Relaxed structures: Sr2ZnSb2

In Sr2ZnSb2, a fraction x of the Sb atoms was replaced by P. Every composition used one cell of 10 atoms with 4 of these sites, and the atoms and the lattice relaxed.

Sr2ZnSb2 (Ibam), relaxed in HSE06 (VASP):
{"group": "Ibam", "cell": {"a": 6.943, "b": 13.613, "c": 6.784}, "sites": [["Sb", "8j", 0.215, 0.1157, 0.5], ["Sr", "8j", 0.202, 0.3631, 0.5], ["Zn", "4a", 0, 0, 0.25]]}

Sr2ZnSb2 (Ibam), relaxed in PBEsol (VASP):
{"group": "Ibam", "cell": {"a": 6.847, "b": 13.467, "c": 6.703}, "sites": [["Sb", "8j", 0.2158, 0.1166, 0.5], ["Sr", "8j", 0.2046, 0.3639, 0.5], ["Zn", "4a", 0, 0, 0.25]]}

Sr4Zn2Sb3P (Cm), relaxed in PBEsol (VASP):
{"group": "Cm", "cell": {"a": 14.625, "b": 6.556, "c": 6.79, "beta": 115.89}, "sites": [["P", "2a", 0.1091, 0.5, 0.8928], ["Sb", "2a", 0.1182, 0, 0.3252], ["Sb", "2a", 0.3827, 0, 0.1047], ["Sb", "2a", 0.3852, 0.5, 0.6725], ["Sr", "2a", 0.1332, 0.5, 0.4556], ["Sr", "2a", 0.1355, 0, 0.833], ["Sr", "2a", 0.3507, 0.5, 0.1417], ["Sr", "2a", 0.369, 0, 0.5732], ["Zn", "4b", 0.0082, 0.2659, 0.0006]]}

Sr4Zn2Sb3P (Cm), relaxed in r2SCAN (VASP):
{"group": "Cm", "cell": {"a": 14.802, "b": 6.641, "c": 6.863, "beta": 115.97}, "sites": [["P", "2a", 0.1082, 0.5, 0.8946], ["Sb", "2a", 0.117, 0, 0.3244], ["Sb", "2a", 0.3837, 0, 0.1038], ["Sb", "2a", 0.386, 0.5, 0.6731], ["Sr", "2a", 0.1337, 0.5, 0.456], ["Sr", "2a", 0.1361, 0, 0.8344], ["Sr", "2a", 0.351, 0.5, 0.1422], ["Sr", "2a", 0.3682, 0, 0.5712], ["Zn", "4b", 0.0081, 0.2659, 0.0001]]}

Sr2ZnSbP (Ima2), relaxed in PBEsol (VASP):
{"group": "Ima2", "cell": {"a": 6.419, "b": 12.878, "c": 6.707}, "sites": [["P", "4b", 0.25, 0.6077, 0.9581], ["Sb", "4b", 0.25, 0.1196, 0.0363], ["Sr", "4b", 0.25, 0.1286, 0.5528], ["Sr", "4b", 0.25, 0.6475, 0.4408], ["Zn", "4a", 0, 0, 0.262]]}

Sr2ZnSbP (Ima2), relaxed in r2SCAN (VASP):
{"group": "Ima2", "cell": {"a": 6.496, "b": 13.019, "c": 6.781}, "sites": [["P", "4b", 0.25, 0.607, 0.957], ["Sb", "4b", 0.25, 0.1185, 0.0365], ["Sr", "4b", 0.25, 0.1292, 0.5528], ["Sr", "4b", 0.25, 0.6476, 0.4414], ["Zn", "4a", 0, 0, 0.2623]]}

Sr4Zn2SbP3 (Cm), relaxed in PBEsol (VASP):
{"group": "Cm", "cell": {"a": 14.044, "b": 6.278, "c": 6.573, "beta": 116.12}, "sites": [["P", "2a", 0.1098, 0, 0.3112], ["P", "2a", 0.1131, 0.5, 0.9013], ["P", "2a", 0.3911, 0, 0.1061], ["Sb", "2a", 0.3827, 0.5, 0.6671], ["Sr", "2a", 0.1263, 0.5, 0.4507], ["Sr", "2a", 0.1474, 0, 0.8419], ["Sr", "2a", 0.3573, 0, 0.5474], ["Sr", "2a", 0.3583, 0.5, 0.1507], ["Zn", "4b", 0.007, 0.263, 0.0118]]}

Sr4Zn2SbP3 (Cm), relaxed in r2SCAN (VASP):
{"group": "Cm", "cell": {"a": 14.191, "b": 6.352, "c": 6.638, "beta": 116.13}, "sites": [["P", "2a", 0.1092, 0, 0.3097], ["P", "2a", 0.1123, 0.5, 0.902], ["P", "2a", 0.3917, 0, 0.1053], ["Sb", "2a", 0.3833, 0.5, 0.6681], ["Sr", "2a", 0.1268, 0.5, 0.451], ["Sr", "2a", 0.1474, 0, 0.8424], ["Sr", "2a", 0.3571, 0, 0.5468], ["Sr", "2a", 0.3583, 0.5, 0.1511], ["Zn", "4b", 0.007, 0.2632, 0.0119]]}

Sr2ZnP2 (Ibam), relaxed in HSE06 (VASP):
{"group": "Ibam", "cell": {"a": 6.497, "b": 12.479, "c": 6.2}, "sites": [["P", "8j", 0.2097, 0.1112, 0.5], ["Sr", "8j", 0.1896, 0.3594, 0.5], ["Zn", "4a", 0, 0, 0.25]]}

Sr2ZnP2 (Ibam), relaxed in PBEsol (VASP):
{"group": "Ibam", "cell": {"a": 6.414, "b": 12.379, "c": 6.132}, "sites": [["P", "8j", 0.2095, 0.1113, 0.5], ["Sr", "8j", 0.1912, 0.3596, 0.5], ["Zn", "4a", 0, 0, 0.25]]}

Sr2ZnP2 (Ibam), relaxed in r2SCAN (VASP):
{"group": "Ibam", "cell": {"a": 6.473, "b": 12.502, "c": 6.202}, "sites": [["P", "8j", 0.2084, 0.1107, 0.5], ["Sr", "8j", 0.1912, 0.3594, 0.5], ["Zn", "4a", 0, 0, 0.25]]}
